Relaxed crystal structures

MnSi2 (P4/mmm), relaxed in OFR2:
{"group": "P4/mmm", "cell": {"a": 2.74, "c": 5.096}, "sites": [["Mn", "1a", 0, 0, 0], ["Si", "2h", 0.5, 0.5, 0.2696]]}
